Relaxed structures: Pnma NiGe(101) on P42/nmc Zn3P2(101)

4 cells of NiGe(101) on 1 of Zn3P2(101), with [10-1] along [010]; the film is strained by +1.9% and +1.1% in the plane and −0.7% along its normal. The learned potential PET-MAD placed the film on the substrate, for up to three pairs of terminations. DFT then relaxed up to 6 Å on each side of the interface, with the rest of the substrate held and the rest of the film rigid, and the same atoms of each slab alone.

The interface (48 Ge, 48 Ni, 64 P and 96 Zn atoms), relaxed in r2SCAN+rVV10:
256
Lattice="7.9961 0 0 0 13.848 0 0 0 50.4" pbc="T T F"
Zn 3.99 0.078 7.326
Zn 2.076 3.5 7.541
Zn 5.915 3.505 7.553
P 7.993 2.301 7.725
Zn 3.992 6.855 7.742
Zn 7.989 7.026 7.67
Zn 2.036 10.293 7.693
Zn 5.957 10.292 7.691
P 3.995 2.299 7.751
P 2.079 12.667 7.806
P 5.908 12.666 7.793
P 1.933 5.781 7.87
P 6.049 5.785 7.873
P 3.997 9.169 7.906
P 7.995 9.306 7.883
Zn 7.989 12.013 8.864
Zn 1.447 0.809 8.958
Zn 6.541 0.803 8.954
Zn 0.007 4.313 9.001
Zn 3.998 11.918 9.076
Zn 4 2.48 10.122
Zn 2.255 5.923 10.235
Zn 5.741 5.92 10.239
Zn 7.994 9.009 10.217
Zn 3.998 8.908 10.253
P 2.04 1.19 11.206
P 5.956 1.19 11.205
P 3.993 4.599 11.152
P 7.993 4.655 11.239
P 1.964 8.093 11.236
P 6.028 8.093 11.236
P 0 11.59 11.176
P 3.998 11.498 11.331
Zn 0.001 0.025 11.75
Zn 3.998 13.799 11.771
Zn 1.973 10.582 11.872
Zn 6.023 10.582 11.872
Zn 1.739 3.373 12.073
Zn 6.257 3.373 12.073
Zn 0 6.738 12.174
Zn 3.998 4.797 13.483
Zn 2.259 8.162 13.583
Zn 5.737 8.162 13.583
Zn 2.025 0.953 13.784
Zn 5.971 0.953 13.784
Zn 0 11.601 13.918
Zn 3.998 11.52 13.977
P 0 0.041 14.43
P 2.03 3.442 14.435
P 5.967 3.442 14.435
P 1.969 10.366 14.435
P 6.028 10.366 14.435
P 0 6.89 14.482
P 3.998 6.879 14.491
P 3.998 13.814 14.482
Zn 3.998 2.542 15.427
Zn 0 2.626 15.37
Zn 1.738 5.599 15.396
Zn 6.259 5.599 15.396
Zn 0 9.017 15.395
Zn 3.998 7.135 16.79
Zn 2.261 10.553 16.789
Zn 5.736 10.553 16.789
Zn 3.998 13.526 16.814
Zn 0 13.609 16.758
P 0 2.337 17.702
P 2.03 5.786 17.749
P 5.967 5.786 17.749
P 0 9.273 17.694
P 3.998 9.261 17.702
P 1.969 12.71 17.749
P 6.028 12.71 17.749
P 3.998 2.263 17.755
Zn 0 4.632 18.208
Zn 3.998 4.551 18.267
Zn 1.973 1.351 18.401
Zn 6.023 1.351 18.401
Zn 1.739 7.99 18.602
Zn 6.257 7.99 18.602
Zn 0 11.355 18.702
Zn 3.998 9.414 20.011
Zn 2.259 12.779 20.111
Zn 5.737 12.779 20.111
Zn 2.025 5.57 20.313
Zn 5.971 5.57 20.313
Zn 0 2.37 20.446
Zn 3.998 2.289 20.506
P 1.969 1.135 20.964
P 6.028 1.135 20.964
P 3.998 4.583 21.011
P 0 4.658 20.958
P 2.03 8.059 20.964
P 5.967 8.059 20.964
P 0 11.508 21.011
P 3.998 11.496 21.019
Zn 0 7.243 21.899
Zn 1.738 10.216 21.924
Zn 6.259 10.216 21.924
Zn 0 13.634 21.924
Zn 3.998 7.16 21.956
Zn 2.261 1.322 23.317
Zn 5.736 1.322 23.317
Zn 3.998 4.295 23.343
Zn 0 4.378 23.286
Zn 3.998 11.752 23.318
P 0 0.042 24.223
P 3.998 0.03 24.231
P 0 6.955 24.231
P 1.969 3.479 24.278
P 6.028 3.479 24.278
P 3.998 6.88 24.283
P 2.03 10.403 24.278
P 5.967 10.403 24.278
Zn 0 9.249 24.736
Zn 3.998 9.168 24.796
Zn 1.973 5.968 24.929
Zn 6.023 5.968 24.929
Zn 1.739 12.607 25.13
Zn 6.257 12.607 25.13
Zn 0 2.124 25.23
Zn 3.998 0.183 26.54
Zn 2.259 3.548 26.64
Zn 5.737 3.548 26.64
Zn 5.887 10.196 26.807
Zn 1.912 10.242 26.857
Zn 4.07 6.922 27.033
Zn 0.08 6.982 26.961
P 6.08 5.743 27.442
P 3.988 2.26 27.522
P 3.887 9.217 27.48
P 7.888 9.279 27.457
P 6.066 12.645 27.476
P 2.141 12.708 27.529
P 7.879 2.358 27.569
P 2.058 5.761 27.565
Zn 1.622 1.049 28.398
Zn 6.212 0.925 28.498
Zn 0.164 4.484 28.509
Zn 4.133 11.72 28.465
Zn 0.11 12.03 28.527
Zn 7.629 8.694 29.672
Zn 3.993 2.452 29.812
Zn 5.759 5.905 29.753
Zn 3.616 9.088 29.802
Zn 2.343 6.019 30.013
P 1.86 1.383 30.744
P 5.81 0.975 30.84
P 7.937 4.919 30.836
P 5.517 8 30.791
P 1.612 8.178 30.8
P 4.081 11.378 30.825
P 0.078 11.71 30.825
P 4.199 4.512 30.877
Zn 3.67 13.749 31.028
Zn 6.229 10.401 31.189
Zn 7.932 0.161 31.428
Zn 6.455 3.192 31.362
Zn 1.904 3.695 31.447
Zn 1.963 10.565 31.42
Zn 7.506 7.143 31.918
Ni 1.014 1.96 32.964
Ni 0.848 5.416 33.009
Ni 5.043 7.334 33.023
Ni 1.053 8.804 32.978
Ni 0.819 12.322 33.018
Ni 4.959 0.343 33.092
Ni 4.824 3.96 33.054
Ge 3.205 5.716 33.128
Ni 4.832 10.833 33.094
Ge 3.34 2.066 33.297
Ge 3.34 8.945 33.283
Ge 3.166 12.522 33.252
Ge 6.55 9.11 33.638
Ge 6.514 2.142 33.689
Ge 6.498 12.426 33.739
Ge 6.475 5.507 33.801
Ge 0.58 0.286 34.525
Ge 0.599 3.71 34.563
Ge 0.609 7.189 34.599
Ge 0.602 10.603 34.561
Ge 3.822 3.823 35.247
Ge 3.857 0.301 35.303
Ge 3.885 7.222 35.289
Ge 3.816 10.73 35.273
Ni 6.212 0.371 35.364
Ni 2.158 2.013 35.373
Ni 6.165 3.782 35.429
Ni 2.14 5.493 35.37
Ni 6.224 7.328 35.377
Ni 2.17 8.931 35.379
Ni 6.171 10.702 35.42
Ni 2.098 12.423 35.389
Ni 4.467 2.066 36.83
Ni 4.474 8.984 36.834
Ni 4.489 12.427 36.849
Ni 0.502 0.323 36.861
Ni 0.512 3.784 36.886
Ni 4.492 5.507 36.854
Ni 0.505 7.246 36.902
Ni 0.514 10.71 36.885
Ge 6.833 12.452 36.947
Ge 6.827 2.057 36.981
Ge 6.833 5.531 36.958
Ge 6.833 8.993 36.992
Ge 2.075 2.048 37.661
Ge 2.079 5.518 37.66
Ge 2.081 8.973 37.665
Ge 2.07 12.446 37.671
Ge 4.206 0.322 38.45
Ge 4.206 3.784 38.45
Ge 4.206 7.246 38.45
Ge 4.206 10.708 38.45
Ge 7.454 0.322 39.168
Ni 5.774 2.054 39.189
Ge 7.454 3.784 39.168
Ni 5.774 5.516 39.189
Ge 7.454 7.246 39.168
Ni 5.774 8.978 39.189
Ge 7.454 10.708 39.168
Ni 5.774 12.44 39.189
Ni 1.808 0.32 39.255
Ni 1.808 3.782 39.255
Ni 1.808 7.244 39.255
Ni 1.808 10.706 39.255
Ni 4.04 0.321 40.735
Ni 0.017 2.054 40.722
Ni 4.04 3.783 40.735
Ni 0.017 5.516 40.722
Ni 4.04 7.245 40.735
Ni 0.017 8.978 40.722
Ni 4.04 10.707 40.735
Ni 0.017 12.44 40.722
Ge 2.402 2.051 40.859
Ge 2.402 5.513 40.859
Ge 2.402 8.975 40.859
Ge 2.402 12.437 40.859
Ge 5.649 2.053 41.506
Ge 5.649 5.515 41.506
Ge 5.649 8.977 41.506
Ge 5.649 12.44 41.506
Ge 7.731 0.323 42.52
Ge 7.731 3.785 42.52
Ge 7.731 7.247 42.52
Ge 7.731 10.709 42.52
Ni 1.391 2.054 42.93
Ni 1.391 5.516 42.93
Ni 1.391 8.978 42.93
Ni 1.391 12.44 42.93
Ni 5.384 0.323 42.965
Ni 5.384 3.785 42.965
Ni 5.384 7.247 42.965
Ni 5.384 10.709 42.965
Ge 3.037 0.324 43.093
Ge 3.037 3.786 43.093
Ge 3.037 7.248 43.093
Ge 3.037 10.71 43.093

The slab of P42/nmc Zn3P2(101) alone (64 P and 96 Zn atoms), relaxed in r2SCAN+rVV10:
160
Lattice="7.9961 0 0 0 13.848 0 0 0 38.4" pbc="T T F"
Zn 3.99 0.078 7.173
Zn 2.076 3.5 7.388
Zn 5.915 3.505 7.4
Zn 7.989 7.026 7.517
Zn 2.036 10.293 7.54
Zn 5.957 10.292 7.538
P 3.995 2.299 7.598
P 7.993 2.301 7.572
Zn 3.992 6.855 7.588
P 5.908 12.666 7.64
P 1.933 5.781 7.717
P 6.049 5.785 7.72
P 7.995 9.306 7.729
P 2.079 12.667 7.652
P 3.997 9.169 7.752
Zn 7.989 12.013 8.71
Zn 1.447 0.809 8.805
Zn 6.541 0.803 8.8
Zn 0.007 4.313 8.847
Zn 3.998 11.918 8.923
Zn 4 2.48 9.969
Zn 2.255 5.923 10.082
Zn 5.741 5.92 10.086
Zn 3.998 8.908 10.1
Zn 7.994 9.009 10.064
P 3.993 4.599 10.999
P 0 11.59 11.023
P 2.04 1.19 11.052
P 5.956 1.19 11.052
P 7.993 4.655 11.085
P 1.964 8.093 11.083
P 6.028 8.093 11.083
P 3.998 11.498 11.178
Zn 0.001 0.025 11.597
Zn 3.998 13.799 11.617
Zn 1.973 10.582 11.719
Zn 6.023 10.582 11.719
Zn 1.739 3.373 11.92
Zn 6.257 3.373 11.92
Zn 0 6.738 12.02
Zn 3.998 4.797 13.33
Zn 2.259 8.162 13.43
Zn 5.737 8.162 13.43
Zn 2.025 0.953 13.631
Zn 5.971 0.953 13.631
Zn 3.998 11.52 13.824
Zn 0 11.601 13.764
P 0 0.041 14.277
P 2.03 3.442 14.282
P 5.967 3.442 14.282
P 0 6.89 14.329
P 3.998 6.879 14.337
P 1.969 10.366 14.282
P 6.028 10.366 14.282
P 3.998 13.814 14.329
Zn 0 2.626 15.217
Zn 1.738 5.599 15.242
Zn 6.259 5.599 15.242
Zn 0 9.017 15.242
Zn 3.998 2.542 15.274
Zn 3.998 7.135 16.636
Zn 2.261 10.553 16.636
Zn 5.736 10.553 16.636
Zn 0 13.609 16.604
Zn 3.998 13.526 16.661
P 0 2.337 17.549
P 0 9.273 17.541
P 3.998 9.261 17.549
P 3.998 2.263 17.602
P 2.03 5.786 17.596
P 5.967 5.786 17.596
P 1.969 12.71 17.596
P 6.028 12.71 17.596
Zn 0 4.632 18.054
Zn 3.998 4.551 18.114
Zn 1.973 1.351 18.247
Zn 6.023 1.351 18.247
Zn 1.739 7.99 18.448
Zn 6.257 7.99 18.448
Zn 0 11.355 18.549
Zn 3.998 9.414 19.858
Zn 2.259 12.779 19.958
Zn 5.737 12.779 19.958
Zn 2.025 5.57 20.16
Zn 5.971 5.57 20.16
Zn 0 2.37 20.293
Zn 3.998 2.289 20.352
P 1.969 1.135 20.811
P 6.028 1.135 20.811
P 0 4.658 20.805
P 2.03 8.059 20.811
P 5.967 8.059 20.811
P 3.998 4.583 20.858
P 0 11.508 20.858
P 3.998 11.496 20.866
Zn 0 7.243 21.745
Zn 3.998 7.16 21.802
Zn 1.738 10.216 21.771
Zn 6.259 10.216 21.771
Zn 0 13.634 21.77
Zn 0 4.378 23.133
Zn 2.261 1.322 23.164
Zn 5.736 1.322 23.164
Zn 3.998 4.295 23.189
Zn 3.998 11.752 23.165
P 0 0.042 24.069
P 3.998 0.03 24.078
P 1.969 3.479 24.125
P 6.028 3.479 24.125
P 3.998 6.88 24.13
P 0 6.955 24.078
P 2.03 10.403 24.125
P 5.967 10.403 24.125
Zn 0 9.249 24.583
Zn 3.998 9.168 24.642
Zn 1.973 5.968 24.776
Zn 6.023 5.968 24.776
Zn 1.739 12.607 24.977
Zn 6.257 12.607 24.977
Zn 0 2.124 25.077
Zn 3.998 0.183 26.386
Zn 2.259 3.548 26.487
Zn 5.737 3.548 26.487
Zn 2.054 10.248 26.713
Zn 5.942 10.248 26.712
Zn 3.997 6.92 26.776
Zn 7.994 6.997 26.811
P 0 9.311 27.221
P 3.998 2.271 27.334
P 2.02 12.704 27.335
P 5.979 12.704 27.335
P -0.001 2.331 27.407
P 1.963 5.746 27.359
P 6.03 5.746 27.36
P 3.998 9.19 27.404
Zn 0.001 11.886 28.348
Zn 1.729 1.016 28.357
Zn 6.263 1.017 28.355
Zn 0 4.451 28.419
Zn 4 11.835 28.365
Zn 0 8.836 29.466
Zn 3.995 2.612 29.578
Zn 2.546 6.126 29.609
Zn 5.453 6.123 29.613
Zn 4 8.805 29.723
P 2.046 1.152 30.719
P 5.949 1.153 30.717
P 4.001 11.482 30.682
P 0.002 11.608 30.69
P 3.996 4.64 30.845
P 7.994 4.629 30.79
P 1.92 8.107 30.758
P 6.078 8.107 30.759
Zn 7.995 0.065 30.855
Zn 1.963 10.486 30.864
Zn 6.038 10.485 30.864
Zn 3.998 13.771 30.907
Zn 1.922 3.433 31.012
Zn 6.069 3.434 31.011
Zn 0.002 6.853 31.235

The strained slab of Pnma NiGe(101) alone (48 Ge and 48 Ni atoms), relaxed in r2SCAN+rVV10:
96
Lattice="7.9961 0 0 0 13.848 0 0 0 24" pbc="T T F"
Ge 3.172 2.072 6.991
Ge 3.172 5.534 6.991
Ge 3.172 8.996 6.991
Ge 3.172 12.458 6.991
Ni 4.811 0.34 7.126
Ni 0.835 2.072 7.113
Ni 4.811 3.803 7.126
Ni 0.835 5.534 7.113
Ni 4.811 7.264 7.126
Ni 0.835 8.996 7.113
Ni 4.811 10.727 7.126
Ni 0.835 12.458 7.113
Ge 6.464 2.072 7.566
Ge 6.464 5.534 7.567
Ge 6.464 8.996 7.566
Ge 6.464 12.458 7.567
Ge 0.51 0.341 8.548
Ge 0.51 3.803 8.548
Ge 0.51 7.265 8.548
Ge 0.51 10.727 8.548
Ge 3.79 0.341 9.2
Ge 3.79 3.803 9.2
Ge 3.79 7.265 9.2
Ge 3.79 10.727 9.2
Ni 2.151 2.071 9.33
Ni 2.151 5.533 9.33
Ni 2.151 8.996 9.33
Ni 2.151 12.457 9.33
Ni 6.159 0.341 9.352
Ni 6.159 3.803 9.352
Ni 6.159 7.265 9.352
Ni 6.159 10.727 9.352
Ni 4.439 2.072 10.798
Ni 4.439 5.534 10.798
Ni 4.439 8.996 10.798
Ni 4.439 12.458 10.798
Ni 0.476 0.34 10.867
Ge 6.793 2.071 10.912
Ni 0.476 3.802 10.867
Ge 6.793 5.534 10.912
Ni 0.476 7.264 10.867
Ge 6.793 8.996 10.912
Ni 0.476 10.726 10.866
Ge 6.793 12.458 10.912
Ge 2.042 2.071 11.614
Ge 2.042 5.533 11.615
Ge 2.042 8.995 11.615
Ge 2.042 12.457 11.614
Ge 4.174 0.341 12.401
Ge 4.174 3.803 12.401
Ge 4.174 7.265 12.401
Ge 4.174 10.727 12.401
Ge 7.422 0.341 13.119
Ni 5.742 2.073 13.14
Ge 7.422 3.803 13.119
Ni 5.742 5.535 13.14
Ge 7.422 7.265 13.119
Ni 5.742 8.997 13.14
Ge 7.422 10.727 13.119
Ni 5.742 12.459 13.14
Ni 1.776 0.339 13.206
Ni 1.776 3.801 13.206
Ni 1.776 7.263 13.206
Ni 1.776 10.726 13.206
Ni 4.008 0.34 14.686
Ni 7.982 2.073 14.673
Ni 4.008 3.802 14.686
Ni 7.982 5.535 14.673
Ni 4.008 7.264 14.686
Ni 7.982 8.997 14.673
Ni 4.008 10.726 14.686
Ni 7.982 12.459 14.673
Ge 2.37 2.07 14.81
Ge 2.37 5.532 14.81
Ge 2.37 8.994 14.81
Ge 2.37 12.456 14.81
Ge 5.617 2.072 15.457
Ge 5.617 5.535 15.457
Ge 5.617 8.997 15.457
Ge 5.617 12.459 15.457
Ge 7.699 0.342 16.471
Ge 7.699 3.804 16.471
Ge 7.699 7.266 16.471
Ge 7.699 10.728 16.471
Ni 5.352 0.342 16.917
Ni 1.36 2.073 16.881
Ni 5.352 3.804 16.917
Ni 1.36 5.535 16.881
Ni 5.352 7.266 16.917
Ni 1.36 8.997 16.881
Ni 5.352 10.728 16.917
Ni 1.36 12.459 16.881
Ge 3.005 0.343 17.044
Ge 3.005 3.805 17.044
Ge 3.005 7.267 17.044
Ge 3.005 10.729 17.044

The interface (48 Ge, 48 Ni, 64 P and 96 Zn atoms), relaxed in r2SCAN+rVV10:
256
Lattice="7.9961 0 0 0 13.848 0 0 0 50.4" pbc="T T F"
Zn 3.99 2.341 7.27
Zn 2.095 5.818 7.395
Zn 5.899 5.82 7.408
Zn 7.99 9.309 7.418
Zn 7.989 0.063 7.47
P 3.995 4.592 7.614
P 7.994 4.665 7.574
Zn 3.993 9.12 7.602
P 2.009 1.184 7.842
P 5.972 1.184 7.841
P 1.929 8.082 7.772
P 6.055 8.087 7.777
P 3.996 11.482 7.761
P 7.995 11.6 7.819
Zn 3.988 13.731 8.383
Zn 1.484 3.262 8.839
Zn 6.51 3.259 8.836
Zn 2.007 11.125 8.837
Zn 5.986 11.123 8.836
Zn 0.009 6.584 8.95
Zn 4.001 4.733 10.019
Zn 5.741 8.148 10.187
Zn 2.256 8.154 10.181
Zn 1.996 0.828 10.272
Zn 5.997 0.828 10.269
Zn 7.988 11.659 10.562
Zn 3.994 11.535 10.699
P 7.994 0.072 11.12
P 2.037 3.471 11.098
P 5.958 3.473 11.098
P 3.991 6.839 11.082
P 1.956 10.328 11.11
P 6.027 10.327 11.11
P 3.997 13.847 11.136
P 7.992 6.903 11.187
Zn 0 2.626 12.019
Zn 1.738 5.599 12.044
Zn 6.259 5.599 12.044
Zn 0 9.017 12.044
Zn 3.998 2.542 12.076
Zn 3.998 7.135 13.438
Zn 2.261 10.553 13.438
Zn 5.736 10.553 13.438
Zn 0 13.609 13.406
Zn 3.998 13.526 13.463
P 0 9.273 14.342
P 0 2.337 14.351
P 3.998 2.263 14.403
P 2.03 5.786 14.398
P 5.967 5.786 14.398
P 3.998 9.261 14.351
P 1.969 12.71 14.398
P 6.028 12.71 14.398
Zn 0 4.632 14.856
Zn 3.998 4.551 14.916
Zn 1.973 1.351 15.049
Zn 6.023 1.351 15.049
Zn 1.739 7.99 15.25
Zn 6.257 7.99 15.25
Zn 0 11.355 15.35
Zn 3.998 9.414 16.66
Zn 2.259 12.779 16.76
Zn 5.737 12.779 16.76
Zn 2.025 5.57 16.961
Zn 5.971 5.57 16.961
Zn 0 2.37 17.095
Zn 3.998 2.289 17.154
P 1.969 1.135 17.612
P 6.028 1.135 17.612
P 0 4.658 17.607
P 2.03 8.059 17.612
P 5.967 8.059 17.612
P 3.998 4.583 17.659
P 0 11.508 17.659
P 3.998 11.496 17.668
Zn 0 7.243 18.547
Zn 3.998 7.16 18.604
Zn 1.738 10.216 18.573
Zn 6.259 10.216 18.573
Zn 0 13.634 18.572
Zn 0 4.378 19.934
Zn 2.261 1.322 19.966
Zn 5.736 1.322 19.966
Zn 3.998 4.295 19.991
Zn 3.998 11.752 19.966
P 0 0.042 20.871
P 3.998 0.03 20.879
P 1.969 3.479 20.926
P 6.028 3.479 20.926
P 3.998 6.88 20.932
P 0 6.955 20.879
P 2.03 10.403 20.926
P 5.967 10.403 20.926
Zn 0 9.249 21.384
Zn 3.998 9.168 21.444
Zn 1.973 5.968 21.577
Zn 6.023 5.968 21.577
Zn 1.739 12.607 21.779
Zn 6.257 12.607 21.779
Zn 0 2.124 21.879
Zn 3.998 0.183 23.188
Zn 2.259 3.548 23.288
Zn 5.737 3.548 23.288
Zn 2.025 10.187 23.49
Zn 5.971 10.187 23.49
Zn 0 6.987 23.623
Zn 3.998 6.906 23.682
P 1.969 5.752 24.141
P 6.028 5.752 24.141
P 0 9.275 24.135
P 2.03 12.676 24.141
P 5.967 12.676 24.141
P 0 2.276 24.188
P 3.998 2.265 24.196
P 3.998 9.2 24.188
Zn 1.738 0.985 25.101
Zn 6.259 0.985 25.101
Zn 0 4.403 25.101
Zn 3.998 11.777 25.133
Zn 0 11.86 25.076
Zn 3.998 2.521 26.495
Zn 2.261 5.939 26.494
Zn 5.736 5.939 26.494
Zn 3.998 8.912 26.52
Zn 0 8.995 26.463
P 2.051 1.06 27.428
P 3.991 4.65 27.38
P 1.958 8.045 27.44
P 3.907 11.474 27.378
P 7.747 11.556 27.435
P 5.955 1.173 27.498
P 7.865 4.79 27.465
P 6.069 8.071 27.494
Zn 7.97 0.016 27.617
Zn 1.627 3.323 27.889
Zn 1.842 10.747 28.008
Zn 4.09 13.684 28.07
Zn 6.243 3.348 28.349
Zn 5.779 10.557 28.35
Zn 0.096 6.831 28.68
Zn 4.035 4.782 29.68
Zn 5.766 8.124 29.847
Zn 2.349 8.236 29.774
Zn 2.056 0.688 29.919
Zn 7.806 11.825 30
Zn 6.324 0.843 30.235
P 1.94 3.341 30.157
P 1.89 10.443 30.313
P 4.222 13.796 30.67
P 5.883 3.425 30.761
P 3.992 6.883 30.84
P 5.874 10.252 30.859
Zn 3.87 11.468 30.889
Zn 1.843 5.548 30.978
Zn 3.838 2.308 31.091
P 0.273 0.015 31.261
P 0.057 7.054 31.264
Zn 6.123 5.71 31.488
Zn 0.134 3.28 31.684
Zn 0.107 10.157 31.819
Ni 0.403 5.405 33.038
Ni 0.377 12.351 33.025
Ni 4.347 13.784 33.02
Ni 0.353 1.358 33.123
Ni 4.413 6.827 33.075
Ni 0.44 8.247 33.112
Ge 2.778 8.594 33.141
Ni 4.507 10.313 33.054
Ni 4.444 3.328 33.216
Ge 2.701 12.048 33.2
Ge 2.663 1.636 33.274
Ge 2.78 5.055 33.302
Ge 6.02 12.115 33.641
Ge 6.007 1.55 33.734
Ge 6.026 8.52 33.694
Ge 5.98 5.144 33.909
Ge 0.086 3.379 34.426
Ge 0.093 10.301 34.438
Ge 0.06 6.818 34.827
Ge 0.034 13.723 34.825
Ge 3.291 6.841 35.25
Ge 3.404 10.294 35.227
Ge 3.361 3.351 35.345
Ni 5.748 10.32 35.336
Ge 3.292 13.741 35.254
Ni 1.628 1.683 35.422
Ni 5.729 3.333 35.408
Ni 1.633 5.037 35.406
Ni 1.664 8.631 35.377
Ni 1.651 11.948 35.382
Ni 5.643 6.867 35.498
Ni 5.632 13.718 35.46
Ni 7.99 10.302 36.849
Ni 3.955 1.606 36.875
Ni 7.979 3.369 36.853
Ni 3.944 5.115 36.883
Ni 3.949 8.56 36.855
Ni 3.951 12.018 36.856
Ge 6.31 1.635 37.009
Ge 6.296 5.077 37.023
Ge 6.304 8.614 37.007
Ge 6.301 11.991 37.011
Ni 7.972 6.829 37.054
Ni 7.983 13.74 37.054
Ge 1.554 1.645 37.711
Ge 1.556 5.082 37.706
Ge 1.561 8.58 37.685
Ge 1.574 11.999 37.693
Ge 3.682 3.364 38.493
Ge 3.682 6.825 38.493
Ge 3.682 10.287 38.493
Ge 3.682 13.75 38.493
Ni 5.25 1.634 39.232
Ge 6.93 3.363 39.211
Ni 5.25 5.096 39.232
Ge 6.93 6.825 39.211
Ni 5.25 8.558 39.232
Ge 6.93 10.287 39.211
Ni 5.25 12.02 39.232
Ge 6.93 13.749 39.211
Ni 1.284 3.362 39.298
Ni 1.284 6.824 39.298
Ni 1.284 10.286 39.298
Ni 1.284 13.748 39.298
Ni 7.489 1.633 40.765
Ni 3.516 3.362 40.778
Ni 7.489 5.096 40.765
Ni 3.516 6.824 40.778
Ni 7.489 8.557 40.765
Ni 3.516 10.287 40.778
Ni 7.489 12.02 40.765
Ni 3.516 13.749 40.778
Ge 1.878 1.631 40.902
Ge 1.878 5.093 40.902
Ge 1.878 8.555 40.902
Ge 1.878 12.017 40.902
Ge 5.125 1.633 41.549
Ge 5.125 5.095 41.549
Ge 5.125 8.557 41.549
Ge 5.125 12.019 41.549
Ge 7.207 3.364 42.563
Ge 7.207 6.826 42.563
Ge 7.207 10.288 42.563
Ge 7.207 13.75 42.563
Ni 0.868 1.633 42.973
Ni 4.86 3.365 43.008
Ni 0.868 5.095 42.973
Ni 4.86 6.827 43.008
Ni 0.868 8.557 42.973
Ni 4.86 10.289 43.008
Ni 0.868 12.02 42.973
Ni 4.86 13.751 43.008
Ge 2.513 3.366 43.136
Ge 2.513 6.828 43.136
Ge 2.513 10.29 43.136
Ge 2.513 13.752 43.136

The slab of P42/nmc Zn3P2(101) alone (64 P and 96 Zn atoms), relaxed in r2SCAN+rVV10:
160
Lattice="7.9961 0 0 0 13.848 0 0 0 38.4" pbc="T T F"
Zn 3.99 2.341 7.205
Zn 2.095 5.818 7.331
Zn 5.899 5.82 7.344
Zn 7.989 0.063 7.405
Zn 7.99 9.309 7.354
P 7.994 4.665 7.51
Zn 3.993 9.12 7.538
P 3.995 4.592 7.55
P 1.929 8.082 7.708
P 6.055 8.087 7.713
P 3.996 11.482 7.697
P 2.009 1.184 7.778
P 5.972 1.184 7.776
P 7.995 11.6 7.755
Zn 3.988 13.731 8.319
Zn 1.484 3.262 8.775
Zn 6.51 3.259 8.772
Zn 2.007 11.125 8.773
Zn 5.986 11.123 8.772
Zn 0.009 6.584 8.886
Zn 4.001 4.733 9.955
Zn 5.741 8.148 10.123
Zn 2.256 8.154 10.117
Zn 1.996 0.828 10.208
Zn 5.997 0.828 10.205
Zn 7.988 11.659 10.498
Zn 3.994 11.535 10.635
P 2.037 3.471 11.034
P 5.958 3.473 11.034
P 3.991 6.839 11.018
P 1.956 10.328 11.046
P 6.027 10.327 11.046
P 7.994 0.072 11.056
P 7.992 6.903 11.122
P 3.997 13.847 11.072
Zn 3.998 2.542 12.011
Zn 0 2.626 11.955
Zn 1.738 5.599 11.98
Zn 6.259 5.599 11.98
Zn 0 9.017 11.98
Zn 0 13.609 13.342
Zn 3.998 7.135 13.374
Zn 2.261 10.553 13.373
Zn 5.736 10.553 13.373
Zn 3.998 13.526 13.399
P 0 2.337 14.287
P 3.998 2.263 14.339
P 2.03 5.786 14.334
P 5.967 5.786 14.334
P 0 9.273 14.278
P 3.998 9.261 14.287
P 1.969 12.71 14.334
P 6.028 12.71 14.334
Zn 0 4.632 14.792
Zn 3.998 4.551 14.851
Zn 1.973 1.351 14.985
Zn 6.023 1.351 14.985
Zn 1.739 7.99 15.186
Zn 6.257 7.99 15.186
Zn 0 11.355 15.286
Zn 3.998 9.414 16.596
Zn 2.259 12.779 16.696
Zn 5.737 12.779 16.696
Zn 2.025 5.57 16.897
Zn 5.971 5.57 16.897
Zn 0 2.37 17.03
Zn 3.998 2.289 17.09
P 1.969 1.135 17.548
P 6.028 1.135 17.548
P 0 4.658 17.543
P 2.03 8.059 17.548
P 5.967 8.059 17.548
P 3.998 4.583 17.595
P 0 11.508 17.595
P 3.998 11.496 17.603
Zn 0 7.243 18.483
Zn 3.998 7.16 18.54
Zn 1.738 10.216 18.508
Zn 6.259 10.216 18.508
Zn 0 13.634 18.508
Zn 2.261 1.322 19.902
Zn 5.736 1.322 19.902
Zn 3.998 4.295 19.927
Zn 0 4.378 19.87
Zn 3.998 11.752 19.902
P 0 0.042 20.807
P 3.998 0.03 20.815
P 0 6.955 20.815
P 1.969 3.479 20.862
P 6.028 3.479 20.862
P 3.998 6.88 20.868
P 2.03 10.403 20.862
P 5.967 10.403 20.862
Zn 0 9.249 21.32
Zn 3.998 9.168 21.38
Zn 1.973 5.968 21.513
Zn 6.023 5.968 21.513
Zn 1.739 12.607 21.714
Zn 6.257 12.607 21.714
Zn 0 2.124 21.814
Zn 3.998 0.183 23.124
Zn 2.259 3.548 23.224
Zn 5.737 3.548 23.224
Zn 2.025 10.187 23.426
Zn 5.971 10.187 23.426
Zn 3.998 6.906 23.618
Zn 0 6.987 23.559
P 0 2.276 24.123
P 3.998 2.265 24.132
P 1.969 5.752 24.076
P 6.028 5.752 24.076
P 3.998 9.2 24.123
P 0 9.275 24.071
P 2.03 12.676 24.076
P 5.967 12.676 24.076
Zn 1.738 0.985 25.037
Zn 6.259 0.985 25.037
Zn 0 4.403 25.036
Zn 0 11.86 25.012
Zn 3.998 11.777 25.068
Zn 3.998 2.521 26.43
Zn 2.261 5.939 26.43
Zn 5.736 5.939 26.43
Zn 0 8.995 26.399
Zn 3.998 8.912 26.455
P 3.998 4.633 27.308
P 0.002 11.55 27.334
P 2.028 1.215 27.366
P 5.973 1.215 27.366
P 0.001 4.693 27.391
P 1.966 8.066 27.379
P 6.03 8.066 27.379
P 4 11.484 27.36
Zn 0.003 0.008 27.79
Zn 4.002 13.75 27.906
Zn 1.996 10.754 28.228
Zn 6.003 10.752 28.228
Zn 1.739 3.382 28.303
Zn 6.255 3.385 28.3
Zn 0.001 6.795 28.45
Zn 3.997 4.952 29.552
Zn 2.521 8.289 29.637
Zn 5.475 8.288 29.638
Zn 2.007 0.37 29.651
Zn 6.002 0.371 29.651
Zn 7.995 11.634 30.152
P 0.007 0.04 30.724
P 2.045 3.454 30.714
P 5.951 3.455 30.712
P 1.985 10.354 30.655
P 6.01 10.353 30.656
P 4.005 13.795 30.698
Zn 7.995 2.394 30.884
P 0 6.924 30.854
P 3.998 6.891 30.922
Zn 3.998 2.258 31.048
Zn 3.998 11.484 30.987
Zn 1.918 5.721 31.07
Zn 6.077 5.721 31.07
Zn 0 9.166 31.197
